Relaxed structures from a DFT study of a free-standing 5.01 nm thick (100) film of Cu (Fm-3m); 28 atomic layers

They can include metastable forms, forms that only their symmetry keeps from distorting, and reference structures, such as a clean host or a free molecule. Many lattices were held, and may come from another functional.

A film (28 Cu atoms), relaxed in PBEsol:
28
Lattice="2.5284 0 0 0 2.5284 0 0 0 63.3" pbc="T T F"
Cu 1.264 1.264 7.56
Cu 0 0 9.287
Cu 1.264 1.264 11.079
Cu 0 0 12.87
Cu 1.264 1.264 14.663
Cu 0 0 16.453
Cu 1.264 1.264 18.24
Cu 0 0 20.029
Cu 1.264 1.264 21.817
Cu 0 0 23.606
Cu 1.264 1.264 25.392
Cu 0 0 27.181
Cu 1.264 1.264 28.968
Cu 0 0 30.756
Cu 1.264 1.264 32.544
Cu 0 0 34.332
Cu 1.264 1.264 36.119
Cu 0 0 37.908
Cu 1.264 1.264 39.694
Cu 0 0 41.483
Cu 1.264 1.264 43.271
Cu 0 0 45.06
Cu 1.264 1.264 46.847
Cu 0 0 48.637
Cu 1.264 1.264 50.43
Cu 0 0 52.221
Cu 1.264 1.264 54.013
Cu 0 0 55.74

A film (28 Cu atoms), relaxed in r2SCAN:
28
Lattice="2.5284 0 0 0 2.5284 0 0 0 63.3" pbc="T T F"
Cu 1.264 1.264 7.538
Cu 0 0 9.279
Cu 1.264 1.264 11.079
Cu 0 0 12.873
Cu 1.264 1.264 14.661
Cu 0 0 16.451
Cu 1.264 1.264 18.24
Cu 0 0 20.027
Cu 1.264 1.264 21.815
Cu 0 0 23.604
Cu 1.264 1.264 25.394
Cu 0 0 27.181
Cu 1.264 1.264 28.968
Cu 0 0 30.756
Cu 1.264 1.264 32.544
Cu 0 0 34.332
Cu 1.264 1.264 36.119
Cu 0 0 37.906
Cu 1.264 1.264 39.696
Cu 0 0 41.485
Cu 1.264 1.264 43.273
Cu 0 0 45.06
Cu 1.264 1.264 46.849
Cu 0 0 48.639
Cu 1.264 1.264 50.427
Cu 0 0 52.221
Cu 1.264 1.264 54.021
Cu 0 0 55.762
